Relaxed point defects in Mg8B5N10I (Imma)

Each is one defect in a periodic cell, named by the atoms that it adds and removes. Nearby atoms may have rearranged, and its site needn't be the most stable one. Unless it was free, the lattice is the bulk crystal's, which may come from another functional.

One N vacancy (B20I4Mg32N39, charge +1), relaxed in r2SCAN:
95
Lattice="-4.6724 -6.7637 5.5911 4.6724 -6.7637 -5.5911 9.3448 0 11.1822" pbc="T T T"
B 4.656 -7.366 -1.672
N 5.989 -7.356 -1.676
N 3.33 -7.341 -1.694
N 1.353 -5.194 -1.074
Mg 1.9 -3.342 -0.315
Mg 6.982 -6.783 -0.018
Mg 2.378 -6.731 -0.009
Mg 1.903 -10.115 0.275
B -0.009 -11.974 1.103
N 1.331 -11.942 1.081
I 4.676 -10.164 1.114
N 1.394 -8.252 1.085
N 7.944 -8.27 1.104
B 0.049 -8.247 1.11
B 4.892 -6.089 1.637
N 3.599 -6.183 1.694
N -1.307 -3.37 1.681
B 0.027 -3.397 1.707
N 1.364 -3.413 1.666
Mg 2.316 -12.63 2.786
Mg 2.404 -7.673 2.8
Mg -2.312 -7.63 2.788
Mg -2.317 -4.79 2.793
Mg 2.403 -4.789 2.783
Mg 6.928 -4.844 2.82
Mg 2.323 -1.958 2.773
Mg 7.31 -7.997 3.03
N -1.28 -6.167 3.899
B 0.052 -6.159 3.89
N 1.389 -6.183 3.852
N 7.955 -6.239 3.86
B 9.297 -6.177 3.899
N 10.623 -6.185 3.903
B 4.656 -3.372 3.893
N 5.988 -3.409 3.917
N 3.325 -3.349 3.92
N 3.294 -11.995 4.541
B 4.636 -12.019 4.506
I 0.001 -10.119 4.47
N -3.34 -8.279 4.491
N 3.35 -8.33 4.526
B 4.686 -8.335 4.505
N 6.022 -8.378 4.551
Mg 2.737 -10.144 5.302
Mg 6.537 -10.211 5.379
Mg 2.343 -6.757 5.584
Mg 6.956 -6.756 5.615
Mg -2.334 -6.725 5.574
Mg 11.673 -6.75 5.585
Mg 2.714 -3.378 5.868
Mg 6.564 -3.377 5.891
I 9.335 -3.374 6.646
N 3.309 -5.186 6.684
B 4.648 -5.212 6.713
N 5.989 -5.2 6.687
N 12.668 -5.198 6.668
B 4.623 -1.498 6.686
N 5.955 -1.545 6.664
B -0.011 -7.368 7.236
N 1.322 -7.37 7.248
B 9.326 -7.37 7.24
N 3.274 -10.239 7.278
B 4.61 -10.208 7.334
N 5.942 -10.164 7.325
N 7.993 -7.362 7.261
N -1.343 -7.333 7.265
N 10.658 -7.347 7.256
Mg 6.994 -11.566 8.406
Mg 2.321 -8.753 8.377
Mg 6.981 -8.731 8.4
Mg 11.674 -8.723 8.372
Mg 2.307 -5.897 8.383
Mg 7.011 -5.878 8.39
Mg 11.662 -5.871 8.372
Mg 6.998 -0.877 8.373
N 8.009 -10.145 9.491
B 9.343 -10.144 9.455
N 10.677 -10.14 9.488
N 3.328 -7.367 9.492
B 4.662 -7.365 9.525
N 5.994 -7.333 9.516
I 4.611 -3.323 10.039
N 1.301 -5.238 10.105
N 8.016 -5.189 10.087
B 9.357 -5.213 10.075
N 7.997 -1.534 10.08
B 9.338 -1.503 10.054
Mg 7.469 -3.362 10.892
Mg 2.321 -6.774 11.173
Mg 7.032 -6.747 11.182
Mg 7.463 -10.118 11.47
N 8.056 -8.292 12.262
B 4.668 -6.154 12.838
N 3.332 -6.169 12.852
N 6.001 -6.165 12.858

One N vacancy (B20I4Mg32N39, charge -1), loosely relaxed in r2SCAN:
95
Lattice="-4.6724 -6.7637 5.5911 4.6724 -6.7637 -5.5911 9.3448 0 11.1822" pbc="T T T"
Mg 2.401 -5.908 -2.805
Mg 2.334 -8.762 -2.689
B 4.685 -7.31 -1.656
N 6.011 -7.228 -1.709
N 3.356 -7.357 -1.641
N 1.352 -10.19 -1.524
N 1.311 -1.71 -1.212
N 1.348 -5.242 -1.103
Mg 1.901 -3.426 -0.286
Mg 2.338 -6.762 0.016
Mg 7.031 -6.718 -0.02
Mg 1.833 -10.231 0.584
B -0.011 -12.504 0.762
I 4.859 -10.005 1.146
B -0.012 -8.26 1.115
N 1.32 -8.236 1.106
N 8.059 -8.25 1.073
N 5.992 -6.159 1.67
N 3.328 -6.127 1.706
B 4.66 -6.126 1.669
N -1.365 -3.414 1.741
B -0.031 -3.371 1.742
N 1.301 -3.337 1.685
Mg 2.319 -12.43 2.747
Mg 2.306 -7.608 2.815
Mg 6.989 -7.641 2.77
Mg 2.295 -4.75 2.817
Mg 7.019 -4.784 2.771
Mg 2.305 -1.864 2.765
Mg -2.355 -4.828 2.881
B 4.66 -3.34 3.843
N 8.034 -6.17 3.891
B 9.367 -6.185 3.931
N 10.699 -6.226 3.93
N 1.269 -6.138 3.924
N 5.994 -3.369 3.876
N 3.327 -3.305 3.879
N -1.397 -6.246 3.971
B -0.067 -6.179 3.979
B 4.71 -11.972 4.519
N 3.328 -8.256 4.522
N 6.008 -8.289 4.528
B 4.668 -8.25 4.503
N 3.377 -11.948 4.55
I -0.039 -10.129 4.605
Mg 2.772 -10.117 5.272
Mg 6.574 -10.122 5.329
Mg 11.769 -6.867 5.584
Mg -2.629 -6.819 5.565
Mg 7.036 -6.755 5.583
Mg 2.299 -6.717 5.595
Mg 6.605 -3.384 5.838
Mg 2.812 -3.327 5.873
I 9.382 -3.443 6.58
N 6.059 -1.563 6.644
N 12.779 -5.285 6.656
N 3.361 -5.194 6.656
B 4.699 -5.224 6.686
N 6.04 -5.203 6.668
B 4.721 -1.499 6.678
B -0.094 -7.268 7.199
N -1.427 -7.24 7.195
N 5.997 -10.152 7.305
N 3.329 -10.093 7.262
B 4.661 -10.119 7.316
N 8.045 -7.367 7.266
B 9.38 -7.393 7.254
N 10.712 -7.397 7.285
N 1.244 -7.277 7.266
Mg 2.278 -8.682 8.341
Mg 7.013 -11.58 8.413
Mg 7.031 -8.742 8.402
Mg 7.035 -5.89 8.378
Mg 2.309 -5.83 8.366
Mg 7.021 -0.921 8.374
N 8.032 -10.162 9.505
B 9.368 -10.178 9.542
B 4.665 -7.359 9.481
N 3.334 -7.331 9.454
N 5.998 -7.349 9.48
N 7.979 -1.68 10.047
B 9.321 -1.655 10
N 8.016 -5.251 10.108
B 9.356 -5.263 10.068
N 1.379 -5.183 10.115
I 4.647 -3.403 10.108
Mg 7.424 -3.447 10.938
Mg 7.007 -6.796 11.181
Mg 2.359 -6.75 11.163
Mg 7.535 -10.215 11.505
N 7.994 -8.343 12.257
B 4.679 -6.167 12.848
N 3.347 -6.186 12.866
N 6.01 -6.177 12.861
Mg 7.006 -7.692 13.964

One I vacancy (B20I3Mg32N40, charge -1), loosely relaxed in r2SCAN:
95
Lattice="-4.6724 -6.7637 5.5911 4.6724 -6.7637 -5.5911 9.3448 0 11.1822" pbc="T T T"
Mg 2.342 -8.73 -2.803
Mg 2.368 -5.857 -2.779
N 3.344 -7.365 -1.682
B 4.676 -7.379 -1.659
N 6.007 -7.378 -1.678
N 1.338 -5.215 -1.084
Mg 2.1 -3.385 -0.333
Mg 2.335 -6.755 -0.007
Mg 7.003 -6.76 -0.001
Mg 1.896 -10.146 0.289
B -0.002 -12.004 1.093
N 1.335 -11.979 1.067
I 4.662 -10.146 1.076
B 0.001 -8.29 1.092
N 1.339 -8.313 1.066
N 8.01 -8.329 1.088
N 1.347 -3.381 1.64
N 3.331 -6.216 1.691
B 4.661 -6.187 1.661
N 5.992 -6.203 1.684
N -1.322 -3.383 1.674
B 0.015 -3.382 1.686
Mg 2.302 -12.617 2.815
Mg -2.304 -7.673 2.808
Mg 2.302 -7.68 2.818
Mg 6.994 -7.657 2.791
Mg -2.328 -4.802 2.787
Mg 2.344 -4.795 2.764
Mg 6.996 -4.802 2.764
Mg 2.343 -1.969 2.765
N -1.327 -6.169 3.912
B 0.004 -6.153 3.933
N 1.336 -6.152 3.912
N 8.009 -6.178 3.908
B 9.34 -6.168 3.928
N 10.672 -6.187 3.908
N 3.343 -3.383 3.895
B 4.676 -3.384 3.861
N 6.009 -3.384 3.9
N 3.33 -11.983 4.523
B 4.667 -11.995 4.493
N -3.336 -8.316 4.507
N 3.327 -8.312 4.526
B 4.664 -8.298 4.494
N 6.007 -8.322 4.508
Mg 2.57 -10.149 5.271
Mg 6.544 -10.145 5.31
Mg -2.339 -6.776 5.587
Mg 2.331 -6.768 5.587
Mg 6.992 -6.769 5.584
Mg 11.696 -6.772 5.585
Mg 2.761 -3.384 5.857
Mg 6.575 -3.382 5.861
I 9.327 -3.384 6.629
N 3.337 -5.204 6.68
B 4.674 -5.224 6.703
N 6.014 -5.207 6.675
N 12.675 -5.224 6.655
N 6.014 -1.559 6.677
B 4.674 -1.544 6.703
N 3.32 -10.146 7.248
B 9.35 -7.362 7.245
B 4.651 -10.146 7.291
N 5.988 -10.146 7.281
N 8.017 -7.353 7.26
N -1.337 -7.317 7.281
B -0.007 -7.345 7.251
N 1.325 -7.326 7.273
N 10.68 -7.342 7.267
Mg 7.001 -11.563 8.383
Mg 2.322 -8.73 8.358
Mg 7.001 -8.73 8.383
Mg 2.32 -5.87 8.384
Mg 7.017 -5.879 8.379
Mg 7.017 -0.886 8.38
N 8.01 -10.147 9.492
B 9.344 -10.147 9.458
N 10.677 -10.148 9.486
N 3.336 -7.352 9.496
B 4.668 -7.361 9.516
N 6 -7.341 9.496
N 1.337 -5.205 10.1
N 8.003 -5.203 10.082
B 9.346 -5.23 10.07
I 4.692 -3.384 10.129
N 8.002 -1.567 10.083
B 9.344 -1.539 10.07
Mg 7.459 -3.386 10.892
Mg 2.318 -6.764 11.173
Mg 7.023 -6.759 11.178
Mg 7.457 -10.146 11.477
N 8.007 -8.308 12.245
B 4.674 -6.167 12.837
N 3.341 -6.177 12.851
N 6.005 -6.187 12.859

One Mg vacancy (B20I4Mg31N40, charge -2), relaxed in r2SCAN:
95
Lattice="-4.6724 -6.7637 5.5911 4.6724 -6.7637 -5.5911 9.3448 0 11.1822" pbc="T T T"
Mg 2.328 -8.743 -2.75
N 3.366 -7.312 -1.694
B 4.693 -7.376 -1.644
N 6.027 -7.41 -1.622
N 1.345 -5.177 -1.122
Mg 1.93 -3.382 -0.298
Mg 2.322 -6.767 0.004
Mg 7.042 -6.782 0.005
B -0.083 -12.132 1.125
N 8.045 -8.314 1.098
B -0.08 -8.159 1.122
N 1.208 -12.332 1.162
I 4.784 -10.147 1.223
N 1.211 -7.963 1.157
N 6.042 -6.177 1.673
N 3.386 -6.127 1.683
B 4.71 -6.138 1.656
N -1.283 -3.381 1.703
B 0.045 -3.381 1.719
N 1.379 -3.381 1.675
Mg 2.306 -12.687 2.777
Mg 6.984 -7.679 2.782
Mg 2.307 -7.606 2.776
Mg -2.344 -4.782 2.844
Mg 2.349 -4.792 2.801
Mg 7.017 -4.804 2.797
Mg 2.35 -1.973 2.802
N -1.307 -6.214 3.901
B 0.02 -6.152 3.949
N 8.004 -6.199 3.907
B 9.336 -6.202 3.915
N 10.662 -6.228 3.881
N 3.354 -3.383 3.936
B 4.683 -3.382 3.891
N 6.018 -3.382 3.905
N 1.354 -6.119 3.969
N 3.331 -11.983 4.501
B 4.667 -11.998 4.482
I 0.014 -10.14 4.522
N -3.327 -8.35 4.468
N 3.33 -8.307 4.502
B 4.666 -8.292 4.483
N 6.006 -8.309 4.523
Mg 2.753 -10.146 5.279
Mg 6.573 -10.145 5.301
Mg -2.352 -6.761 5.596
Mg 7.01 -6.773 5.594
Mg 11.688 -6.753 5.59
Mg 2.369 -6.746 5.596
Mg 2.725 -3.382 5.906
Mg 6.599 -3.381 5.871
I 9.321 -3.379 6.629
N 3.372 -5.215 6.688
B 4.706 -5.229 6.706
N 6.044 -5.204 6.671
N 12.588 -5.204 6.669
N 6.044 -1.559 6.673
B 4.706 -1.535 6.707
B 0.036 -7.389 7.246
B 9.348 -7.401 7.245
N 3.321 -10.146 7.262
B 4.654 -10.145 7.286
N 5.983 -10.145 7.256
N -1.287 -7.401 7.275
N 8.012 -7.374 7.265
N 10.674 -7.374 7.251
N 1.368 -7.35 7.263
Mg 6.985 -11.559 8.402
Mg 2.344 -8.724 8.386
Mg 6.985 -8.731 8.402
Mg 7.05 -5.871 8.377
Mg 11.675 -5.889 8.369
Mg 2.311 -5.848 8.372
Mg 7.05 -0.892 8.377
N 10.547 -10.144 9.242
B 9.253 -10.144 9.377
N 7.904 -10.145 9.507
N 3.331 -7.329 9.497
B 4.662 -7.325 9.504
N 5.989 -7.297 9.47
N 1.334 -5.216 10.112
N 8.013 -5.196 10.094
B 9.354 -5.208 10.06
I 4.668 -3.383 10.084
N 8.014 -1.566 10.095
B 9.355 -1.555 10.06
Mg 7.458 -3.381 10.94
Mg 2.338 -6.755 11.184
Mg 7.015 -6.772 11.181
Mg 7.55 -10.144 11.481
N 7.918 -8.32 12.258
N 6.002 -6.15 12.844
B 4.676 -6.125 12.837
N 3.34 -6.154 12.856
Mg 7.005 -7.636 13.96

One B vacancy (B19I4Mg32N40, charge -3), relaxed in r2SCAN:
95
Lattice="-4.6724 -6.7637 5.5911 4.6724 -6.7637 -5.5911 9.3448 0 11.1822" pbc="T T T"
Mg 2.371 -8.747 -2.783
N 3.349 -7.355 -1.67
B 4.679 -7.382 -1.657
N 6.012 -7.414 -1.643
N 1.321 -5.227 -1.059
Mg 1.914 -3.382 -0.288
Mg 2.312 -6.776 -0.024
Mg 7.016 -6.794 -0.003
Mg 1.677 -10.213 0.348
N 1.827 -11.924 1.096
N 1.308 -8.259 1.078
N 8.026 -8.3 1.099
B -0.027 -8.212 1.082
I 4.869 -10.013 1.249
B 4.672 -6.177 1.645
N 3.346 -6.209 1.673
N 6.002 -6.174 1.668
B 0.012 -3.454 1.734
N 1.343 -3.46 1.695
N -1.316 -3.441 1.719
Mg 2.355 -12.688 2.759
Mg 2.339 -7.698 2.776
Mg 6.959 -7.68 2.78
Mg 2.349 -4.848 2.806
Mg 6.992 -4.804 2.792
Mg 2.302 -2.03 2.82
Mg -2.338 -4.815 2.892
N -1.284 -6.279 3.833
N 10.632 -6.242 3.816
B 0.034 -6.237 3.895
N 1.369 -6.223 3.92
N 7.976 -6.194 3.892
B 9.312 -6.206 3.873
N 3.33 -3.441 3.946
B 4.659 -3.4 3.884
N 5.993 -3.373 3.895
B 4.688 -12.013 4.524
N -3.33 -8.352 4.481
N 3.335 -8.361 4.508
B 4.671 -8.322 4.503
N 6.008 -8.313 4.544
N 3.358 -12.028 4.568
I 0.038 -10.186 4.551
Mg 2.745 -10.192 5.293
Mg 6.581 -10.142 5.339
Mg 2.361 -6.786 5.594
Mg -2.301 -6.698 5.635
Mg 7.001 -6.739 5.587
Mg 11.679 -6.642 5.62
Mg 2.764 -3.373 5.916
Mg 6.585 -3.339 5.869
N 6.019 -1.509 6.648
N 3.347 -5.223 6.683
B 4.682 -5.22 6.697
N 6.017 -5.173 6.661
N 12.27 -5.102 6.652
I 9.184 -3.201 6.658
B 4.687 -1.488 6.695
N 10.644 -7.558 7.218
B 0.031 -7.503 7.248
B 9.331 -7.459 7.224
N 3.316 -10.149 7.277
B 4.648 -10.143 7.314
N 5.978 -10.131 7.294
N -1.279 -7.612 7.265
N 1.364 -7.351 7.266
N 7.994 -7.319 7.252
Mg 11.703 -5.852 8.321
Mg 2.338 -8.718 8.393
Mg 6.984 -8.678 8.378
Mg 2.299 -5.86 8.372
Mg 7.054 -5.823 8.361
Mg 7.059 -0.887 8.368
Mg 7.001 -11.539 8.455
N 8.008 -10.053 9.432
B 9.339 -10.087 9.416
N 10.665 -10.108 9.479
N 3.334 -7.321 9.496
B 4.664 -7.306 9.506
N 5.992 -7.26 9.475
N 1.356 -5.194 10.115
B 9.333 -5.205 10.085
N 7.99 -5.148 10.091
I 4.649 -3.395 10.068
N 8.009 -1.546 10.09
B 9.349 -1.539 10.071
Mg 7.442 -3.322 10.942
Mg 2.345 -6.736 11.191
Mg 7.003 -6.698 11.177
Mg 7.557 -10.15 11.479
N 7.985 -8.221 12.205
B 4.667 -6.108 12.849
N 3.336 -6.111 12.857
N 5.994 -6.139 12.871
Mg 6.985 -7.679 13.952

One interstitial I atom (B20I5Mg32N40, charge +1), loosely relaxed in r2SCAN:
97
Lattice="-4.6724 -6.7637 5.5911 4.6724 -6.7637 -5.5911 9.3448 0 11.1822" pbc="T T T"
N 3.288 -7.413 -1.694
N 5.949 -7.31 -1.65
B 4.618 -7.39 -1.648
N 1.243 -5.311 -1.085
Mg 1.765 -3.471 -0.322
Mg 2.288 -6.814 -0.01
Mg 7.006 -6.735 0.005
Mg 1.918 -10.154 0.259
B -0.027 -12.044 1.018
N 1.305 -11.995 1.007
I 4.67 -10.154 1.094
N 1.346 -8.355 1.129
B 0.005 -8.325 1.111
N 8 -8.29 1.07
N 3.34 -6.129 1.613
B 4.675 -6.122 1.629
N 6.005 -6.137 1.682
N -1.32 -3.444 1.666
B 0.008 -3.386 1.709
N 1.344 -3.333 1.673
Mg 2.217 -12.553 2.832
Mg 2.396 -7.602 2.776
Mg 7.031 -7.616 2.786
Mg -2.31 -4.854 2.799
Mg 2.356 -4.755 2.77
Mg 7.027 -4.765 2.798
Mg 2.309 -1.911 2.827
I -0.429 -10.72 3.591
N -1.296 -6.251 3.913
B 0.033 -6.179 3.922
B 9.359 -6.16 3.918
N 10.689 -6.203 3.892
N 1.366 -6.149 3.902
N 8.028 -6.149 3.906
N 6.013 -3.356 3.913
N 3.345 -3.337 3.899
B 4.679 -3.346 3.877
B 4.636 -11.965 4.461
N 3.295 -11.909 4.511
N -3.313 -8.367 4.504
B 4.73 -8.257 4.461
N 6.062 -8.328 4.485
N 3.389 -8.249 4.502
Mg 6.628 -10.147 5.289
Mg 2.998 -10.079 5.362
Mg -2.336 -6.778 5.596
Mg 7.015 -6.756 5.576
Mg 11.679 -6.824 5.56
Mg 2.384 -6.7 5.582
I 0.391 -9.308 5.808
Mg 6.585 -3.39 5.886
Mg 2.755 -3.346 5.867
N 3.317 -5.173 6.687
B 4.66 -5.212 6.696
N 5.995 -5.215 6.663
N 12.647 -5.247 6.676
I 9.344 -3.413 6.702
N 6.005 -1.569 6.67
B 4.667 -1.53 6.692
N 10.66 -7.457 7.208
B 9.329 -7.423 7.212
N 6.081 -10.176 7.254
N 1.298 -7.359 7.297
N 8.003 -7.357 7.26
N 3.424 -10.087 7.356
B 4.757 -10.132 7.354
N -1.356 -7.179 7.398
B -0.041 -7.184 7.401
Mg 7.049 -11.594 8.382
Mg 7.05 -8.761 8.383
Mg 11.675 -8.805 8.356
Mg 11.55 -5.996 8.362
Mg 6.965 -5.911 8.374
Mg 2.41 -5.804 8.435
Mg 7.021 -0.915 8.369
Mg 2.393 -8.706 8.467
N 8.034 -10.181 9.5
B 9.365 -10.192 9.462
N 10.697 -10.199 9.484
B 4.68 -7.371 9.537
N 6.005 -7.415 9.5
N 3.349 -7.289 9.527
I 4.665 -3.415 10.034
B 9.251 -5.293 10.066
N 1.302 -5.199 10.078
N 7.92 -5.221 10.08
N 8.023 -1.598 10.079
B 9.361 -1.574 10.061
Mg 7.4 -3.403 10.894
Mg 2.298 -6.754 11.195
Mg 7.002 -6.797 11.176
Mg 7.409 -10.16 11.436
N 8.012 -8.345 12.243
N 3.354 -6.212 12.849
B 4.684 -6.2 12.836
N 6.014 -6.218 12.866
Mg 7.004 -7.689 13.961

One interstitial I atom (B20I5Mg32N40, charge -1), loosely relaxed in r2SCAN:
97
Lattice="-4.6724 -6.7637 5.5911 4.6724 -6.7637 -5.5911 9.3448 0 11.1822" pbc="T T T"
Mg 2.312 -5.87 -2.748
N 3.342 -7.367 -1.677
B 4.671 -7.385 -1.669
N 6.001 -7.366 -1.699
N 1.376 -5.248 -0.986
Mg 1.888 -3.381 -0.255
Mg 2.334 -6.808 0.015
Mg 7.037 -6.763 -0.043
Mg 1.861 -10.145 0.272
I 4.66 -10.145 1.003
N 8.014 -8.329 1.011
N 1.272 -11.952 1.093
B -0.071 -11.949 1.124
B -0.072 -8.341 1.124
N 1.271 -8.337 1.091
B 4.684 -6.184 1.634
N 6.014 -6.173 1.619
N 3.354 -6.226 1.686
N -1.326 -3.383 1.71
N 1.336 -3.383 1.709
B 0.004 -3.383 1.75
Mg 6.983 -7.695 2.709
Mg 2.292 -12.637 2.78
Mg -2.362 -7.658 2.845
Mg 2.291 -7.654 2.779
Mg 2.362 -4.806 2.769
Mg 7.073 -4.814 2.754
Mg 2.36 -1.959 2.771
N 8.009 -6.308 3.813
B 9.339 -6.328 3.828
N 10.668 -6.336 3.822
N 3.381 -3.382 3.844
B 4.716 -3.382 3.808
N 6.045 -3.382 3.832
N -1.33 -6.161 3.914
N 1.329 -6.161 3.89
B -0.001 -6.143 3.92
N 3.309 -11.96 4.448
B 4.648 -11.967 4.407
N 3.308 -8.334 4.446
B 4.647 -8.326 4.406
N 5.982 -8.348 4.416
I -0.016 -10.147 4.518
N -3.299 -8.276 4.609
Mg 2.739 -10.147 5.249
Mg 6.607 -10.146 5.212
Mg 2.364 -6.766 5.547
Mg 6.988 -6.793 5.527
Mg -2.338 -6.718 5.608
Mg 11.61 -6.707 5.613
Mg 2.808 -3.384 5.803
Mg 6.677 -3.382 5.822
N 3.344 -5.202 6.6
B 4.689 -5.227 6.612
N 6.023 -5.218 6.575
B 4.687 -1.538 6.613
N 6.021 -1.546 6.575
N 12.608 -5.141 6.706
N 6.02 -10.146 7.145
N 3.35 -10.147 7.175
B 4.686 -10.147 7.189
N 1.34 -7.356 7.21
N 7.982 -7.352 7.227
B 0.01 -7.345 7.226
B 9.309 -7.351 7.254
N -1.32 -7.304 7.278
N 10.638 -7.305 7.318
I 8.768 -3.389 7.983
Mg 2.4 -8.715 8.344
Mg 2.309 -5.833 8.298
Mg 6.933 -11.582 8.35
Mg 6.931 -8.71 8.352
Mg 11.673 -8.721 8.361
Mg 7.091 -5.795 8.368
Mg 7.091 -0.97 8.368
N 8.024 -10.145 9.408
B 9.353 -10.145 9.407
N 3.335 -7.221 9.403
B 4.666 -7.199 9.419
N 5.995 -7.19 9.413
N 10.686 -10.145 9.482
N 1.31 -5.181 10.007
I 4.755 -3.381 10.098
I 4.793 -10.148 10.336
N 8.057 -5.357 10.334
B 9.385 -5.349 10.274
N 8.055 -1.408 10.337
B 9.382 -1.415 10.278
Mg 7.554 -3.383 10.881
Mg 2.316 -6.737 11.118
Mg 6.938 -6.821 11.203
Mg 7.377 -10.147 11.37
N 7.934 -8.388 12.297
N 3.311 -6.178 12.816
B 4.638 -6.178 12.844
N 5.967 -6.222 12.908
Mg 7 -4.807 13.953

One interstitial Mg atom (B20I4Mg33N40, charge +2), loosely relaxed in r2SCAN:
97
Lattice="-4.6724 -6.7637 5.5911 4.6724 -6.7637 -5.5911 9.3448 0 11.1822" pbc="T T T"
B 4.659 -7.372 -1.691
N 3.342 -7.329 -1.676
N 6.001 -7.192 -1.644
N 1.339 -5.206 -1.081
Mg 5.676 -5.442 -0.521
Mg 1.78 -3.358 -0.295
Mg 7.367 -7.124 -0.032
Mg 2.254 -6.769 -0.003
Mg 1.877 -10.119 0.273
B 0.005 -11.983 1.119
N 1.348 -11.954 1.084
I 4.671 -10.156 1.12
B -0.01 -8.28 1.117
N 1.335 -8.294 1.103
N 6.041 -6.18 1.399
B 4.704 -6.206 1.611
N 3.383 -6.135 1.659
N -1.355 -3.37 1.679
B -0.029 -3.367 1.721
N 1.31 -3.35 1.696
Mg 2.498 -12.58 2.639
Mg 7.018 -4.82 2.74
Mg 7.101 -7.744 2.826
Mg 2.329 -7.602 2.783
Mg 2.33 -4.749 2.806
Mg 2.302 -1.924 2.755
N -1.326 -6.178 3.889
N 7.994 -6.195 3.85
B 9.332 -6.174 3.896
N 10.66 -6.192 3.9
B 0.003 -6.132 3.915
N 1.34 -6.136 3.909
B 4.644 -3.355 3.87
N 5.974 -3.436 3.86
N 3.306 -3.284 3.932
B 4.717 -8.254 4.439
B 4.543 -11.974 4.522
N 5.872 -12.006 4.517
I 0.009 -9.827 4.538
N -3.352 -8.298 4.484
N 6.045 -8.341 4.478
N 3.378 -8.225 4.459
N 3.178 -11.941 4.563
Mg 6.599 -10.175 5.313
Mg 2.929 -9.966 5.341
Mg -2.371 -6.75 5.537
Mg 7.021 -6.774 5.58
Mg 11.679 -6.76 5.582
Mg 2.356 -6.74 5.588
Mg 6.63 -3.44 5.833
Mg 2.773 -3.505 5.91
N 6.023 -5.232 6.643
N 3.348 -5.274 6.697
B 4.689 -5.272 6.698
N 12.686 -5.203 6.696
I 9.342 -3.425 6.69
N 6.076 -1.623 6.678
N 3.411 -1.744 6.784
B 4.754 -1.683 6.776
N -1.325 -7.359 7.226
B 0.011 -7.391 7.216
N 1.337 -7.386 7.245
B 9.335 -7.371 7.236
N 6.02 -10.15 7.27
N 3.357 -10.134 7.29
B 4.694 -10.144 7.327
N 8.006 -7.362 7.257
N 10.668 -7.343 7.258
Mg 11.605 -5.854 8.344
Mg 7.014 -11.565 8.398
Mg 2.339 -8.738 8.409
Mg 7.009 -8.728 8.392
Mg 11.645 -8.725 8.361
Mg 2.318 -5.901 8.401
Mg 7.003 -5.884 8.372
Mg 7.039 -0.891 8.385
N 8.008 -10.146 9.504
B 9.339 -10.136 9.467
N 10.675 -10.126 9.496
B 4.652 -7.36 9.527
N 3.316 -7.346 9.521
N 5.982 -7.348 9.49
N 8.003 -5.21 10.085
B 9.337 -5.229 10.066
I 4.654 -3.423 10.061
N 7.989 -1.556 10.104
B 9.323 -1.523 10.062
Mg 7.41 -3.387 10.888
Mg 2.321 -6.788 11.199
Mg 7.001 -6.759 11.166
Mg 7.432 -10.138 11.466
N 8 -8.312 12.271
N 3.327 -6.167 12.85
N 5.99 -6.153 12.837
B 4.658 -6.143 12.819
Mg 6.964 -7.626 13.939
Mg 6.99 -4.789 13.968

One interstitial B atom (B21I4Mg32N40, charge +3), relaxed in r2SCAN:
97
Lattice="-4.6724 -6.7637 5.5911 4.6724 -6.7637 -5.5911 9.3448 0 11.1822" pbc="T T T"
N 3.403 -7.229 -1.711
B 4.684 -7.11 -1.552
N 6.056 -6.999 -1.365
N 1.331 -5.113 -1.085
B 6.618 -5.926 -0.467
Mg 1.87 -3.272 -0.29
Mg 2.257 -6.654 -0.047
Mg 1.791 -10.036 0.223
Mg 6.19 -7.944 0.663
I 4.676 -10.196 0.905
N 6.056 -5.836 0.897
N 1.321 -11.875 1.036
B -0.025 -11.909 1.077
B 0.015 -8.194 1.089
N 1.366 -8.19 1.058
B 4.713 -5.871 1.227
N 3.472 -6.039 1.599
N -1.292 -3.307 1.681
B 0.035 -3.268 1.738
N 1.376 -3.224 1.731
Mg 2.382 -12.455 2.636
Mg 7.088 -4.918 2.674
Mg 2.363 -7.568 2.759
Mg 2.348 -4.697 2.784
Mg 2.434 -1.864 2.832
Mg 7.703 -8.24 3.305
N 8.009 -6.3 3.848
N 6.03 -3.564 3.849
B 9.35 -6.184 3.895
N 10.672 -6.181 3.887
N -1.284 -6.115 3.888
B 0.046 -6.102 3.897
N 1.389 -6.111 3.886
B 4.708 -3.429 3.859
N 3.373 -3.309 3.939
I -0.038 -10.009 4.392
B 4.725 -8.354 4.414
N 3.383 -8.309 4.409
N 5.762 -12.073 4.497
N 6.058 -8.437 4.482
N -3.343 -8.23 4.483
B 4.447 -12.063 4.572
N 3.079 -11.946 4.597
Mg 6.48 -10.278 5.362
Mg 2.647 -9.948 5.374
Mg -2.358 -6.693 5.534
Mg 2.357 -6.829 5.565
Mg 6.963 -6.755 5.595
Mg 11.694 -6.724 5.575
Mg 6.616 -3.432 5.846
Mg 2.929 -3.679 5.882
N 3.359 -5.417 6.739
N 6.022 -5.217 6.681
I 9.331 -3.366 6.686
B 4.592 -1.701 6.745
N 5.916 -1.617 6.657
B 4.699 -5.35 6.751
N 3.258 -1.889 6.891
N 3.339 -10.169 7.249
N 1.311 -7.481 7.221
B -0.012 -7.366 7.237
N 8.005 -7.357 7.244
B 9.336 -7.334 7.237
B 4.671 -10.164 7.314
N 5.997 -10.174 7.306
N 10.67 -7.274 7.264
N -1.342 -7.212 7.299
Mg 11.684 -8.652 8.339
Mg 11.588 -5.739 8.319
Mg 7.04 -11.565 8.393
Mg 2.338 -8.818 8.415
Mg 6.984 -8.716 8.381
Mg 2.276 -6.007 8.402
Mg 7.025 -5.886 8.383
Mg 7.024 -0.894 8.359
B 9.344 -10.082 9.418
N 10.681 -10.05 9.442
N 8.015 -10.121 9.478
N 3.275 -7.401 9.545
B 4.617 -7.376 9.541
N 5.947 -7.326 9.49
B 9.334 -1.477 10.046
N 7.994 -5.175 10.086
B 9.331 -5.167 10.066
N 7.996 -1.532 10.077
I 4.59 -3.516 10.16
Mg 7.485 -3.346 10.895
Mg 2.249 -6.834 11.203
Mg 6.984 -6.726 11.164
Mg 7.42 -10.07 11.434
N 7.989 -11.901 12.246
N 8.027 -8.255 12.247
N 3.313 -6.192 12.81
B 4.65 -6.144 12.808
N 5.983 -6.113 12.848
Mg 7.008 -7.583 13.948
Mg 7.019 -4.734 13.952
